Relaxed structures from a DFT study of Ta on Zr's site beside an adatom of H in free-standing monolayer 1T-ZrS2

They can include metastable forms and reference structures, such as a clean host or a free molecule. Learned potentials proposed many of the starting structures, and made any amorphous part.

A slab (HS72TaZr35, charge +1, net moment 1 μB), relaxed in HSE06:
109
Lattice="22.0655 0 0 -11.0328 19.1093 0 0 0 19" pbc="T T F"
S 20.228 1.05 7.436
S 12.859 13.733 7.431
S 5.566 1.116 7.455
S 9.198 1.08 7.523
S 12.87 1.079 7.525
S 16.546 1.074 7.502
S -0.011 4.223 7.503
S 3.684 4.237 7.51
S 14.701 4.244 7.541
S 18.381 4.231 7.526
S 7.362 4.252 7.54
S -1.841 7.412 7.509
S 1.833 7.418 7.502
S 5.521 7.423 7.515
S 9.2 7.423 7.534
S 12.867 7.421 7.54
S 16.543 7.417 7.524
S -3.683 10.602 7.496
S -0.008 10.609 7.49
S 3.678 10.614 7.49
S 7.361 10.616 7.504
S 11.032 10.602 7.514
S 14.702 10.602 7.511
S -5.53 13.789 7.471
S -1.844 13.801 7.475
S 1.836 13.803 7.48
S 5.52 13.805 7.476
S 9.204 13.797 7.466
S -7.393 17.019 7.451
S -3.678 17.01 7.477
S -0.002 17.004 7.493
S 3.675 17.005 7.492
S 7.347 17.021 7.464
S 11.039 17.135 7.522
S 1.71 1.002 7.555
S 11.035 4.25 7.553
Zr 3.787 0.078 8.785
Zr 12.856 15.792 8.757
Zr 9.211 15.934 8.816
Zr 11.04 0.003 8.946
Zr 14.689 0.003 8.944
Zr 18.322 0.017 8.925
Ta 21.873 0.154 8.933
Zr 1.845 3.205 8.904
Zr -0.016 6.354 8.946
Zr 3.665 6.39 8.934
Zr -1.843 9.544 8.935
Zr 9.188 9.547 8.948
Zr 16.565 9.522 8.938
Zr 1.827 9.552 8.916
Zr 5.512 9.563 8.925
Zr -7.327 12.696 8.937
Zr -3.674 12.735 8.906
Zr -0.002 12.734 8.914
Zr 3.668 12.739 8.914
Zr 11.008 12.704 8.944
Zr 7.342 12.751 8.918
Zr -5.523 15.922 8.865
Zr -1.839 15.913 8.902
Zr 1.839 15.921 8.909
Zr 5.52 15.918 8.9
Zr -3.636 19.107 8.949
Zr 20.24 3.126 8.961
Zr 5.538 3.23 8.985
Zr 9.205 3.196 8.984
Zr 12.876 3.192 8.994
Zr 16.55 3.202 8.96
Zr -3.654 6.33 8.953
Zr 7.361 6.384 8.966
Zr 11.039 6.37 8.989
Zr 14.717 6.371 8.969
Zr 12.875 9.543 8.961
S -9.281 18.088 10.226
S 3.671 2.082 10.331
S -1.845 11.687 10.348
S 1.837 11.683 10.347
S -7.401 14.896 10.291
S -3.707 14.878 10.322
S -0.009 14.865 10.34
S 3.685 14.87 10.34
S 7.391 14.901 10.315
S 11.044 14.898 10.289
S -5.571 18.062 10.306
S 9.261 18.096 10.325
S 0.018 2.082 10.391
S 7.347 2.111 10.392
S 11.03 2.109 10.405
S 14.717 2.109 10.394
S 18.391 2.096 10.387
S -1.828 5.295 10.385
S 1.836 5.282 10.368
S 5.501 5.32 10.394
S 9.185 5.314 10.412
S 12.876 5.313 10.416
S 16.558 5.301 10.399
S -3.674 8.494 10.374
S 0.003 8.491 10.361
S 3.67 8.497 10.361
S 7.344 8.51 10.383
S 11.026 8.508 10.398
S 14.717 8.499 10.392
S -5.513 11.691 10.362
S 5.517 11.694 10.351
S 9.184 11.698 10.369
S 12.869 11.694 10.368
S -1.848 18.033 10.368
S 1.842 18.035 10.37
S 5.536 18.043 10.362
H -9.247 18.133 11.569

A slab (HS72TaZr35), relaxed in HSE06:
109
Lattice="22.0655 0 0 -11.0328 19.1093 0 0 0 19" pbc="T T F"
S 5.483 1.052 7.715
S 9.183 1.055 7.672
S 12.882 1.056 7.671
S 16.584 1.052 7.712
S 0.001 4.215 7.721
S 3.653 4.221 7.715
S 7.337 4.235 7.679
S 11.033 4.243 7.661
S 14.728 4.236 7.677
S 18.414 4.222 7.714
S -1.832 7.417 7.682
S 1.834 7.417 7.682
S 5.506 7.424 7.671
S 9.191 7.432 7.659
S 12.875 7.432 7.66
S 16.56 7.425 7.671
S -3.675 10.617 7.664
S 0 10.612 7.663
S 3.677 10.617 7.664
S 7.356 10.629 7.669
S 11.033 10.637 7.675
S 14.711 10.629 7.669
S -5.525 13.813 7.681
S -1.841 13.803 7.663
S 1.842 13.803 7.662
S 5.526 13.813 7.68
S 9.203 13.837 7.712
S 12.864 13.837 7.711
S -7.38 17.002 7.719
S -3.691 16.989 7.682
S 0.001 16.985 7.665
S 3.693 16.988 7.681
S 7.383 17.001 7.72
S 1.683 0.971 7.931
S 20.384 0.971 7.93
S 11.033 17.166 7.931
Zr 11.033 -0.001 9.095
Zr 5.515 3.184 9.148
Zr 9.193 3.183 9.095
Zr 12.871 3.183 9.095
Zr 16.549 3.186 9.144
Zr -3.668 6.367 9.119
Zr 0.001 6.36 9.133
Zr 3.67 6.367 9.12
Zr 7.354 6.369 9.094
Zr 11.033 6.37 9.091
Zr 14.712 6.371 9.094
Zr -5.515 9.555 9.093
Zr -1.837 9.553 9.099
Zr 1.838 9.553 9.099
Zr 5.516 9.554 9.093
Zr 9.193 9.555 9.092
Zr 12.873 9.556 9.092
Zr -7.352 12.747 9.118
Zr -3.678 12.741 9.099
Zr 0.001 12.739 9.092
Zr 3.679 12.741 9.098
Zr 7.354 12.746 9.116
Zr 11.032 12.74 9.143
Zr -5.523 15.929 9.129
Zr -1.84 15.924 9.1
Zr 1.841 15.924 9.099
Zr 5.524 15.929 9.129
Zr -3.681 19.104 9.121
Zr 3.683 19.104 9.119
Zr 3.669 0.004 9.172
Zr 18.398 0.007 9.17
Zr 1.835 3.172 9.172
Zr 20.229 3.17 9.171
Zr 9.202 15.932 9.172
Zr 12.862 15.93 9.169
Ta -11.031 19.107 9.632
S 11.033 2.123 10.528
S 14.697 2.122 10.548
S 5.523 5.321 10.549
S 9.196 5.31 10.525
S 12.87 5.31 10.524
S 16.543 5.321 10.548
S -3.678 8.5 10.536
S 0.001 8.503 10.54
S 3.679 8.5 10.536
S 7.356 8.494 10.525
S 11.033 8.492 10.523
S 14.711 8.494 10.526
S -5.51 11.675 10.535
S -1.836 11.679 10.528
S 1.837 11.679 10.528
S 5.512 11.674 10.534
S 9.187 11.666 10.546
S 12.88 11.666 10.546
S -3.668 14.858 10.539
S 0.001 14.86 10.528
S 3.67 14.857 10.538
S -1.832 18.044 10.537
S 1.834 18.044 10.536
S 3.701 2.135 10.603
S 7.37 2.122 10.55
S 18.364 2.136 10.601
S -1.841 5.328 10.577
S 1.841 5.328 10.578
S 11.034 14.835 10.6
S -7.338 14.851 10.575
S 7.339 14.851 10.576
S -5.497 18.038 10.577
S 5.498 18.039 10.576
S 0 2.235 10.704
S -9.094 17.989 10.702
S 9.096 17.992 10.702
H -11.029 19.107 11.341

A slab (HS72TaZr35, net moment 2 μB), relaxed in HSE06:
109
Lattice="22.0655 0 0 -11.0328 19.1093 0 0 0 19" pbc="T T F"
S 20.186 1.051 7.448
S 1.745 1 7.539
S 5.579 1.112 7.465
S -0.019 4.228 7.546
S 3.669 4.235 7.548
S -3.676 10.597 7.54
S -0.002 10.603 7.55
S 11.029 10.605 7.546
S 14.704 10.599 7.546
S 12.862 13.725 7.45
S -5.521 13.777 7.501
S -1.834 13.793 7.52
S 1.843 13.798 7.543
S 5.516 13.812 7.541
S 9.195 13.817 7.525
S -7.372 17.005 7.452
S -3.664 17.005 7.505
S 0.007 16.999 7.539
S 7.346 17.022 7.524
S 11.044 17.128 7.529
S 9.204 1.078 7.554
S 12.87 1.076 7.565
S 16.542 1.071 7.555
S 14.698 4.246 7.576
S 18.377 4.231 7.563
S 7.364 4.253 7.562
S 11.033 4.25 7.586
S -1.835 7.407 7.566
S 1.82 7.414 7.559
S 5.512 7.428 7.56
S 9.197 7.427 7.564
S 12.865 7.424 7.574
S 16.545 7.416 7.564
S 3.672 10.616 7.551
S 7.353 10.625 7.555
S 3.68 16.999 7.55
Zr 3.787 0.081 8.786
Zr 12.853 15.805 8.754
Ta 21.888 0.228 8.913
Zr -3.67 12.73 8.948
Zr -5.523 15.922 8.883
Zr -1.835 15.909 8.941
Zr 9.245 16.016 8.894
Zr 7.397 0.002 8.977
Zr 11.045 0.002 8.986
Zr 14.703 0.004 8.991
Zr 18.353 0.024 8.998
Zr 1.77 3.112 8.965
Zr 20.254 3.103 9.005
Zr 5.505 3.236 8.984
Zr 9.193 3.198 9.016
Zr 12.875 3.193 9.027
Zr 16.558 3.196 8.996
Zr -3.643 6.311 9
Zr -0.009 6.324 9.024
Zr 3.636 6.336 8.979
Zr 7.344 6.387 8.985
Zr 11.033 6.372 9.02
Zr 14.719 6.37 9.002
Zr -1.837 9.529 8.988
Zr 1.836 9.533 8.988
Zr 16.568 9.516 8.977
Zr 5.502 9.553 8.979
Zr 9.176 9.556 8.977
Zr 12.87 9.55 8.996
Zr -7.331 12.698 8.97
Zr 0.006 12.724 8.971
Zr 3.681 12.736 8.988
Zr 10.993 12.724 8.961
Zr 7.355 12.777 8.972
Zr 1.848 15.918 8.968
Zr 5.539 15.928 8.975
S -9.285 18.098 10.212
S -7.402 14.904 10.306
S 11.072 14.91 10.323
S -5.572 18.057 10.319
S 3.678 2.056 10.357
S 7.339 2.111 10.41
S 11.025 2.112 10.439
S 14.71 2.116 10.436
S 18.38 2.113 10.444
S -1.84 5.292 10.447
S 1.835 5.277 10.423
S 5.505 5.302 10.427
S 9.18 5.316 10.439
S 12.871 5.315 10.449
S 16.55 5.301 10.439
S -3.68 8.493 10.42
S -0.002 8.489 10.425
S 3.675 8.487 10.414
S 7.35 8.501 10.423
S 11.023 8.509 10.429
S 14.713 8.499 10.427
S -5.516 11.692 10.398
S -1.849 11.685 10.398
S 1.835 11.68 10.411
S 5.524 11.691 10.409
S 9.197 11.699 10.411
S 12.867 11.7 10.396
S -3.708 14.878 10.355
S -0.013 14.866 10.391
S 3.683 14.872 10.406
S 7.396 14.905 10.379
S -1.852 18.034 10.402
S 1.836 18.041 10.418
S 5.525 18.05 10.423
S 9.253 18.131 10.371
S 0.002 2.101 10.496
H -9.222 18.136 11.552

A slab (HS72TaZr35), relaxed in HSE06:
109
Lattice="22.0655 0 0 -11.0328 19.1093 0 0 0 19" pbc="T T F"
S 11.034 17.048 7.403
S 5.516 1.066 7.507
S 9.191 1.063 7.524
S 12.875 1.063 7.523
S 16.55 1.066 7.506
S 0.001 4.193 7.469
S 7.363 4.246 7.535
S 11.033 4.25 7.539
S 14.704 4.246 7.535
S 3.736 4.253 7.455
S 18.331 4.253 7.455
S -1.853 7.419 7.494
S 1.854 7.419 7.493
S 5.527 7.425 7.525
S 9.2 7.43 7.544
S 12.867 7.43 7.545
S 16.539 7.425 7.525
S -3.687 10.614 7.512
S 0 10.61 7.499
S 3.688 10.614 7.511
S 7.366 10.618 7.524
S 11.033 10.609 7.529
S 14.7 10.618 7.525
S -5.531 13.804 7.515
S -1.845 13.795 7.509
S 1.845 13.795 7.509
S 5.532 13.804 7.514
S 9.208 13.812 7.516
S 12.859 13.812 7.516
S -7.39 16.969 7.495
S -3.69 16.981 7.511
S 0 16.981 7.512
S 3.691 16.981 7.509
S 7.39 16.969 7.493
S 1.725 0.956 7.567
S 20.341 0.957 7.565
Zr 1.951 3.208 8.789
Zr 20.115 3.207 8.788
Zr 0 6.354 8.891
Zr -1.84 9.556 8.927
Zr 1.841 9.556 8.926
Zr 5.541 9.581 8.948
Zr 16.526 9.581 8.949
Zr 0 12.74 8.938
Zr 11.033 12.764 8.934
Zr -5.558 15.926 8.946
Zr -1.849 15.914 8.939
Zr 1.85 15.914 8.938
Zr 5.559 15.927 8.944
Zr -7.373 19.096 8.889
Zr -3.683 19.086 8.94
Zr 0 19.097 8.941
Zr 3.684 19.086 8.939
Zr 7.374 19.096 8.888
Zr 5.551 3.169 8.974
Zr 9.203 3.182 8.964
Zr 12.863 3.182 8.964
Zr 16.516 3.168 8.974
Zr -3.696 6.399 8.959
Zr 3.697 6.4 8.959
Zr 7.364 6.377 8.97
Zr 11.033 6.383 8.984
Zr 14.702 6.377 8.97
Zr 9.198 9.574 8.973
Zr 12.869 9.574 8.973
Zr -3.694 12.743 8.951
Zr 3.694 12.743 8.95
Zr 7.385 12.784 8.955
Zr 14.682 12.783 8.956
Zr 12.798 15.95 8.968
Zr 9.269 15.951 8.967
Ta 11.033 18.848 9.017
S 0.001 2.002 10.253
S 3.64 2.133 10.337
S 18.426 2.132 10.336
S -1.831 5.244 10.314
S 1.832 5.245 10.315
S 0 8.455 10.343
S 7.352 2.106 10.396
S 11.033 2.108 10.393
S 14.714 2.105 10.395
S 5.507 5.302 10.389
S 9.192 5.299 10.406
S 12.875 5.299 10.406
S 16.559 5.302 10.389
S -3.667 8.486 10.377
S 3.668 8.487 10.377
S 7.35 8.498 10.399
S 11.033 8.499 10.411
S 14.717 8.498 10.4
S -5.518 11.682 10.383
S -1.836 11.665 10.366
S 1.837 11.665 10.366
S 5.519 11.683 10.382
S 9.196 11.693 10.392
S 12.87 11.693 10.393
S 11.033 14.85 10.429
S -7.373 14.883 10.4
S -3.687 14.864 10.372
S 0.001 14.857 10.369
S 3.689 14.865 10.371
S 7.374 14.884 10.398
S -1.845 18.039 10.375
S 1.846 18.039 10.374
S -9.21 18.09 10.4
S -5.546 18.053 10.366
S 5.546 18.053 10.365
S 9.21 18.089 10.401
H 0.002 2.057 11.597

A slab (HS72TaZr35), relaxed in HSE06:
109
Lattice="22.0655 0 0 -11.0328 19.1093 0 0 0 19" pbc="T T F"
S 20.227 1.059 7.413
S 5.559 1.115 7.471
S 9.195 1.075 7.537
S 12.875 1.07 7.536
S 16.553 1.07 7.518
S -0.012 4.235 7.52
S 3.68 4.245 7.533
S 18.387 4.241 7.52
S 14.702 4.253 7.535
S -1.832 7.421 7.536
S 1.832 7.426 7.539
S 5.516 7.429 7.546
S 16.548 7.427 7.537
S -3.678 10.61 7.528
S -0.005 10.615 7.532
S 3.675 10.619 7.534
S 7.358 10.621 7.543
S 11.028 10.611 7.546
S 14.703 10.612 7.536
S 12.85 13.744 7.468
S -5.53 13.794 7.506
S -1.841 13.805 7.516
S 1.839 13.808 7.53
S 5.518 13.812 7.533
S 9.198 13.805 7.527
S -7.398 17.015 7.476
S -3.676 17.007 7.506
S 0.005 16.994 7.526
S 3.689 16.991 7.531
S 7.361 17.006 7.516
S 1.694 1.013 7.586
S 7.359 4.257 7.55
S 11.034 4.253 7.553
S 9.196 7.431 7.552
S 12.868 7.43 7.552
S 11.009 17.147 7.588
Zr 3.76 0.089 8.796
Zr 12.84 15.813 8.794
Zr 1.823 3.178 8.917
Zr 16.575 3.173 8.937
Zr -3.674 12.74 8.944
Zr -5.529 15.934 8.901
Zr -1.835 15.925 8.943
Zr 9.198 15.949 8.911
Zr 7.398 0.001 8.971
Zr 11.074 0.008 8.961
Zr 14.772 0.005 8.967
Zr 18.451 0.037 8.97
Ta 21.801 0.162 9.016
Zr 20.237 3.109 8.972
Zr 5.527 3.227 8.993
Zr 9.21 3.19 8.982
Zr 12.894 3.179 8.98
Zr -0.018 6.343 8.982
Zr 18.419 6.311 8.969
Zr 3.656 6.38 8.968
Zr 7.361 6.381 8.981
Zr 11.047 6.364 8.994
Zr 14.73 6.358 8.978
Zr -1.845 9.54 8.972
Zr 9.189 9.549 8.978
Zr 12.877 9.543 8.98
Zr 16.566 9.517 8.962
Zr 1.828 9.553 8.962
Zr 5.509 9.563 8.962
Zr -7.332 12.705 8.97
Zr 0.003 12.74 8.958
Zr 11.004 12.714 8.986
Zr 3.675 12.754 8.961
Zr 7.339 12.76 8.962
Zr 1.85 15.939 8.968
Zr 5.534 15.957 8.973
S -9.303 18.112 10.246
S -7.404 14.904 10.324
S 11.064 14.889 10.348
S -5.575 18.072 10.324
S 0.019 2.093 10.436
S 3.674 2.085 10.352
S 7.351 2.119 10.403
S 11.037 2.119 10.41
S 14.726 2.123 10.4
S 18.38 2.128 10.421
S -1.831 5.297 10.416
S 1.836 5.279 10.395
S 5.507 5.315 10.416
S 9.191 5.311 10.419
S 12.879 5.307 10.417
S 16.558 5.297 10.401
S -3.677 8.493 10.398
S -0.001 8.491 10.4
S 3.672 8.495 10.4
S 7.347 8.502 10.411
S 11.031 8.5 10.417
S 14.717 8.495 10.408
S -5.517 11.692 10.391
S -1.848 11.689 10.386
S 1.835 11.684 10.392
S 5.515 11.688 10.397
S 9.186 11.689 10.41
S 12.874 11.689 10.399
S -3.71 14.884 10.357
S -0.012 14.87 10.385
S 3.681 14.87 10.395
S 7.38 14.885 10.389
S -1.849 18.044 10.391
S 1.841 18.05 10.397
S 5.53 18.049 10.412
S 9.229 18.055 10.425
H -9.24 18.08 11.587

A slab (HS72TaZr35, charge -1, net moment 1 μB), relaxed in r2SCAN+rVV10:
109
Lattice="22.0701 0 0 -11.035 19.1132 0 0 0 19" pbc="T T F"
S 5.483 1.056 7.728
S 9.186 1.059 7.683
S 12.885 1.059 7.683
S 16.589 1.055 7.721
S 0.003 4.218 7.737
S 3.653 4.223 7.728
S 7.339 4.239 7.699
S 11.035 4.246 7.675
S 14.732 4.239 7.695
S 18.419 4.223 7.723
S -1.831 7.419 7.697
S 1.835 7.419 7.701
S 5.509 7.426 7.691
S 9.193 7.435 7.684
S 12.878 7.435 7.68
S 16.562 7.427 7.69
S -3.677 10.618 7.681
S 0.002 10.612 7.673
S 3.679 10.617 7.683
S 7.359 10.629 7.686
S 11.036 10.639 7.7
S 14.713 10.63 7.684
S -5.527 13.815 7.692
S -1.843 13.806 7.674
S 1.845 13.805 7.672
S 5.529 13.814 7.695
S 9.208 13.839 7.73
S 12.864 13.838 7.731
S -7.386 17.005 7.732
S -3.693 16.993 7.687
S 0.001 16.99 7.675
S 3.696 16.992 7.685
S 7.389 17.003 7.73
S 1.691 0.979 7.924
S 20.382 0.978 7.924
S 11.036 17.164 7.923
Zr 11.037 -0.001 9.115
Zr 9.197 3.181 9.121
Zr 12.877 3.182 9.119
Zr -3.669 6.366 9.145
Zr 3.672 6.367 9.149
Zr 7.356 6.37 9.125
Zr 11.037 6.37 9.124
Zr 14.718 6.37 9.122
Zr -5.516 9.557 9.121
Zr -1.837 9.555 9.125
Zr 1.84 9.555 9.126
Zr 5.519 9.557 9.123
Zr 9.196 9.558 9.125
Zr 12.878 9.558 9.124
Zr -3.679 12.745 9.121
Zr 0.001 12.742 9.111
Zr 3.682 12.745 9.121
Zr -7.354 12.752 9.144
Zr 7.358 12.751 9.145
Zr -5.526 15.934 9.15
Zr -1.841 15.928 9.118
Zr 1.843 15.928 9.117
Zr 5.528 15.934 9.149
Zr -3.685 19.106 9.14
Zr 3.688 19.107 9.137
Zr 3.663 0.004 9.19
Zr 18.41 0.003 9.185
Zr 1.838 3.169 9.197
Zr 5.518 3.182 9.173
Zr 16.556 3.182 9.169
Zr 20.237 3.169 9.191
Zr 0.001 6.361 9.157
Zr 11.038 12.743 9.173
Zr 9.21 15.937 9.197
Zr 12.864 15.938 9.196
Ta 0.003 -0.001 9.617
S 3.702 2.131 10.636
S 7.372 2.119 10.589
S 11.038 2.119 10.56
S 14.703 2.119 10.585
S 18.374 2.131 10.631
S -1.839 5.325 10.609
S 1.842 5.326 10.614
S 5.526 5.319 10.586
S 9.199 5.307 10.565
S 12.876 5.306 10.561
S 16.549 5.318 10.585
S -3.676 8.5 10.575
S 0.002 8.503 10.574
S 3.679 8.501 10.577
S 7.358 8.493 10.566
S 11.037 8.491 10.569
S 14.717 8.493 10.564
S -5.508 11.677 10.568
S -1.834 11.682 10.56
S 1.838 11.682 10.558
S 5.512 11.677 10.572
S 9.19 11.668 10.586
S 12.885 11.669 10.588
S 11.038 14.84 10.638
S -7.337 14.854 10.614
S -3.667 14.86 10.567
S 0.002 14.863 10.56
S 3.673 14.86 10.566
S 7.341 14.855 10.614
S -5.499 18.041 10.608
S -1.83 18.045 10.564
S 1.835 18.046 10.565
S 5.504 18.042 10.602
S 0 2.227 10.732
S -9.1 17.998 10.723
S 9.104 18 10.724
H -11.03 19.105 11.328

A slab (HS72TaZr35, charge -1, net moment 1 μB), relaxed in r2SCAN+rVV10:
109
Lattice="22.0701 0 0 -11.035 19.1132 0 0 0 19" pbc="T T F"
S 20.269 1.037 7.412
S 5.55 1.1 7.426
S 12.86 13.761 7.422
S 1.729 1.007 7.511
S 9.201 1.079 7.503
S 12.88 1.074 7.5
S 16.561 1.074 7.5
S -0.024 4.23 7.47
S 3.671 4.239 7.489
S 14.713 4.248 7.514
S 18.388 4.233 7.5
S 7.36 4.253 7.509
S 11.036 4.254 7.523
S -1.842 7.42 7.498
S 1.832 7.423 7.494
S 5.514 7.431 7.508
S 9.197 7.434 7.511
S 12.869 7.43 7.52
S 16.547 7.423 7.498
S -3.681 10.612 7.49
S 0.001 10.614 7.498
S 3.677 10.621 7.502
S 7.358 10.625 7.506
S 11.033 10.616 7.505
S 14.703 10.609 7.499
S -5.528 13.795 7.471
S -1.839 13.806 7.482
S 1.844 13.808 7.498
S 5.522 13.817 7.493
S 9.201 13.816 7.484
S -7.385 17.01 7.45
S -3.674 17.007 7.472
S 0.005 17 7.493
S 3.686 17.002 7.499
S 7.358 17.023 7.466
S 11.028 17.116 7.503
Zr 3.768 0.075 8.806
Zr 12.854 15.82 8.801
Zr 7.385 0.006 8.941
Zr 11.053 0.005 8.94
Zr 14.729 0.002 8.945
Zr 18.384 0.021 8.95
Ta 21.896 0.107 8.887
Zr 1.808 3.15 8.9
Zr 5.511 3.217 8.948
Zr -0.002 6.338 8.94
Zr -3.665 6.351 8.942
Zr 3.656 6.358 8.938
Zr 7.347 6.383 8.947
Zr -1.836 9.543 8.939
Zr 1.838 9.547 8.946
Zr 16.56 9.538 8.936
Zr 5.51 9.563 8.944
Zr 9.183 9.562 8.945
Zr -3.677 12.741 8.919
Zr 0.005 12.74 8.935
Zr 3.687 12.75 8.947
Zr 11.006 12.737 8.943
Zr 14.724 12.718 8.938
Zr 7.359 12.772 8.937
Zr -5.53 15.936 8.877
Zr -1.837 15.928 8.92
Zr 1.853 15.932 8.939
Zr 5.546 15.946 8.936
Zr 9.215 15.978 8.889
Zr 9.195 3.193 8.959
Zr 12.88 3.187 8.963
Zr 16.562 3.183 8.951
Zr 20.218 3.174 8.953
Zr 11.035 6.373 8.967
Zr 14.718 6.369 8.959
Zr 12.87 9.557 8.953
S -9.284 18.103 10.241
S -7.392 14.894 10.32
S -3.706 14.882 10.347
S 11.059 14.905 10.345
S -5.558 18.068 10.323
S -0.01 2.044 10.371
S 3.66 2.085 10.351
S 7.345 2.12 10.385
S 11.033 2.117 10.398
S 14.719 2.119 10.396
S 18.395 2.122 10.413
S -1.837 5.29 10.403
S 1.824 5.276 10.374
S 5.502 5.305 10.399
S 9.185 5.314 10.399
S 12.876 5.311 10.409
S 16.561 5.308 10.394
S -3.674 8.494 10.381
S -0.006 8.483 10.38
S 3.669 8.49 10.385
S 7.349 8.502 10.394
S 11.028 8.507 10.397
S 14.719 8.501 10.394
S -5.519 11.692 10.378
S -1.847 11.687 10.368
S 1.835 11.684 10.382
S 5.52 11.694 10.384
S 9.195 11.7 10.395
S 12.872 11.695 10.38
S -0.009 14.871 10.369
S 3.687 14.879 10.38
S 7.382 14.9 10.369
S -1.849 18.047 10.382
S 1.843 18.049 10.384
S 5.538 18.062 10.402
S 9.264 18.107 10.362
H -9.319 18.129 11.588

A slab (HS72TaZr35, charge -1, net moment 3 μB), relaxed in r2SCAN+rVV10:
109
Lattice="22.0701 0 0 -11.035 19.1132 0 0 0 19" pbc="T T F"
S 5.557 1.109 7.445
S 20.226 1.066 7.42
S 12.856 13.75 7.437
S -7.395 17.015 7.444
S 1.726 1.003 7.507
S 9.199 1.08 7.512
S 12.878 1.076 7.513
S 16.555 1.077 7.492
S -0.015 4.236 7.482
S 3.671 4.239 7.504
S 18.382 4.239 7.493
S 7.358 4.256 7.525
S 11.033 4.256 7.535
S 14.709 4.251 7.521
S -1.839 7.42 7.504
S 1.834 7.425 7.511
S 5.514 7.43 7.526
S 9.196 7.433 7.531
S 12.866 7.43 7.531
S 16.545 7.424 7.509
S -3.68 10.609 7.494
S 0.002 10.613 7.504
S 3.678 10.62 7.513
S 7.358 10.624 7.522
S 11.029 10.614 7.517
S 14.702 10.608 7.504
S -5.529 13.795 7.469
S -1.837 13.806 7.485
S 1.846 13.81 7.504
S 5.522 13.816 7.506
S 9.2 13.819 7.495
S -3.674 17.011 7.473
S 0.008 17.001 7.498
S 3.689 17 7.504
S 7.36 17.014 7.477
S 11.034 17.124 7.504
Zr 3.755 0.083 8.79
Zr 12.843 15.82 8.786
Zr 7.391 0.002 8.95
Zr 11.068 0.005 8.947
Zr 18.415 0.017 8.947
Ta 21.861 0.125 8.904
Zr 1.794 3.14 8.909
Zr 18.412 6.331 8.95
Zr -5.502 9.527 8.94
Zr -1.838 9.54 8.946
Zr -7.338 12.713 8.941
Zr -3.675 12.743 8.918
Zr 0.008 12.74 8.938
Zr 7.357 12.781 8.949
Zr -5.534 15.939 8.877
Zr -1.837 15.928 8.922
Zr 1.855 15.939 8.947
Zr 9.217 15.995 8.9
Zr 14.757 0.005 8.95
Zr 5.508 3.224 8.962
Zr 9.2 3.19 8.973
Zr 12.889 3.182 8.966
Zr 16.574 3.176 8.952
Zr 20.231 3.158 8.95
Zr -0.007 6.339 8.957
Zr 3.646 6.354 8.956
Zr 7.347 6.385 8.963
Zr 11.039 6.37 8.985
Zr 14.725 6.362 8.963
Zr 1.837 9.547 8.957
Zr 5.507 9.564 8.956
Zr 9.18 9.56 8.958
Zr 12.874 9.554 8.965
Zr 10.998 12.733 8.951
Zr 3.687 12.753 8.954
Zr 5.544 15.953 8.953
S -9.286 18.103 10.235
S -7.397 14.9 10.315
S -3.707 14.883 10.343
S 11.064 14.907 10.345
S -5.568 18.069 10.319
S -0.018 2.052 10.405
S 3.658 2.079 10.352
S 7.343 2.118 10.394
S 11.036 2.117 10.405
S 14.722 2.121 10.404
S 18.396 2.122 10.413
S -1.835 5.299 10.404
S 1.823 5.275 10.39
S 5.502 5.306 10.411
S 9.186 5.313 10.414
S 12.879 5.31 10.413
S 16.56 5.307 10.403
S -3.677 8.498 10.389
S -0.006 8.489 10.391
S 3.668 8.492 10.399
S 7.349 8.503 10.41
S 11.03 8.507 10.41
S 14.721 8.501 10.399
S -5.515 11.695 10.374
S -1.848 11.69 10.37
S 1.833 11.687 10.386
S 5.518 11.696 10.396
S 9.194 11.7 10.403
S 12.874 11.698 10.384
S -0.011 14.871 10.372
S 3.684 14.877 10.389
S 7.383 14.901 10.382
S -1.849 18.043 10.381
S 1.841 18.051 10.393
S 5.532 18.055 10.401
S 9.25 18.106 10.4
H -9.292 18.107 11.58
